Relaxed crystal structures

AgHgTeI (Pmma), relaxed in r2SCAN+rVV10:
{"group": "Pmma", "cell": {"a": 10.515, "b": 5.087, "c": 10.073}, "sites": [["Hg", "2a", 0, 0, 0], ["Hg", "2e", 0.25, 0, 0.2864], ["Te", "4i", -0.0048, 0, 0.2644], ["Ag", "4j", 0.89, 0.5, 0.2665], ["I", "2f", 0.75, 0.5, 0.0113], ["I", "2f", 0.25, 0.5, 0.4876]]}

AgHgTeCl (P4/nmm), relaxed in r2SCAN+rVV10:
{"group": "P4/nmm", "origin": 2, "cell": {"a": 4.737, "c": 10.854}, "sites": [["Ag", "2a", 0.75, 0.25, 0], ["Te", "2c", 0.25, 0.25, 0.1389], ["Hg", "2c", 0.25, 0.25, 0.3788], ["Cl", "2c", 0.25, 0.25, 0.5999]]}

HgTeI (P21/c), relaxed in r2SCAN+rVV10:
{"group": "P2_1/c", "cell": {"a": 8.781, "b": 4.542, "c": 10.746, "beta": 91.18}, "sites": [["Te", "4e", 0.0116, 0.1453, 0.1181], ["Hg", "4e", 0.3121, 0.2, 0.1109], ["I", "4e", 0.6213, 0.2629, 0.1273]]}

HgAuTeI (Pbcm), relaxed in r2SCAN+rVV10:
{"group": "Pbcm", "cell": {"a": 11.243, "b": 6.861, "c": 6.901}, "sites": [["Au", "4c", 0.1174, 0.25, 0], ["Te", "4d", 0.1283, -0.0339, 0.25], ["Hg", "4d", 0.3657, -0.0124, 0.25], ["I", "4d", 0.6092, -0.0165, 0.25]]}

BaHgTe2 (C2/m), relaxed in r2SCAN+rVV10:
{"group": "C2/m", "cell": {"a": 8.323, "b": 5.09, "c": 7.513, "beta": 98.47}, "sites": [["Ba", "2a", 0, 0, 0], ["Hg", "2d", 0.5, 0, 0.5], ["Te", "4i", 0.7062, 0, 0.2617]]}

CuHgTeI (Pmc21), relaxed in r2SCAN+rVV10:
{"group": "Pmc2_1", "cell": {"a": 4.481, "b": 7.568, "c": 7.223}, "sites": [["Hg", "2a", 0, 0.0688, 0], ["Te", "2a", 0, 0.2452, 0.3249], ["Cu", "2b", 0.5, 0.3643, 0.4347], ["I", "2b", 0.5, 0.6885, 0.2986]]}

CuHgTeBr (Pmma), relaxed in r2SCAN+rVV10:
{"group": "Pmma", "cell": {"a": 10.394, "b": 4.521, "c": 9.713}, "sites": [["Hg", "2a", 0, 0, 0], ["Hg", "2e", 0.25, 0, 0.2948], ["Te", "4i", -0.008, 0, 0.2741], ["Cu", "4j", 0.8782, 0.5, 0.275], ["Br", "2f", 0.75, 0.5, 0.0524], ["Br", "2f", 0.25, 0.5, 0.5111]]}

Hg3Te2I2 (Pmma), relaxed in r2SCAN+rVV10:
{"group": "Pmma", "cell": {"a": 9.153, "b": 4.607, "c": 11.379}, "sites": [["Hg", "2a", 0, 0, 0], ["Hg", "2e", 0.25, 0, 0.3034], ["Te", "4i", -0.0412, 0, 0.2367], ["Hg", "2f", 0.75, 0.5, 0.2525], ["I", "2f", 0.75, 0.5, 0.9611], ["I", "2f", 0.25, 0.5, 0.4763]]}

Hg2AuTe2I (C2), relaxed in r2SCAN+rVV10:
{"group": "I2", "cell": {"a": 9.195, "b": 11.284, "c": 9.214, "beta": 91.61}, "sites": [["Au", "2a", 0, 0.2874, 0], ["Au", "2b", 0, 0.79, 0.5], ["Hg", "4c", 0.0389, 0.032, 0.2069], ["Hg", "4c", 0.7667, 0.2971, 0.3006], ["Te", "4c", 0.0558, 0.2664, 0.2766], ["Te", "4c", 0.0262, 0.7919, 0.2224], ["I", "4c", 0.7221, 0.0402, 0.0364]]}

Hg2AuTe2Cl (C2), relaxed in r2SCAN+rVV10:
{"group": "I2", "cell": {"a": 9.228, "b": 9.48, "c": 9.24, "beta": 90.73}, "sites": [["Au", "2a", 0, 0.376, 0], ["Au", "2b", 0, 0.7874, 0.5], ["Hg", "4c", 0.0552, 0.0708, 0.2103], ["Hg", "4c", 0.7558, 0.323, 0.2918], ["Te", "4c", 0.0456, 0.3497, 0.2768], ["Te", "4c", 0.0328, 0.786, 0.2234], ["Cl", "4c", 0.7772, 0.0798, 0.0405]]}

CuHgTeI (Pmma), relaxed in r2SCAN+rVV10:
{"group": "Pmma", "cell": {"a": 10.434, "b": 4.538, "c": 10.395}, "sites": [["Hg", "2a", 0, 0, 0], ["Hg", "2e", 0.25, 0, 0.2895], ["Te", "4i", -0.0069, 0, 0.258], ["Cu", "4j", 0.8764, 0.5, 0.2716], ["I", "2f", 0.75, 0.5, 0.0434], ["I", "2f", 0.25, 0.5, 0.512]]}
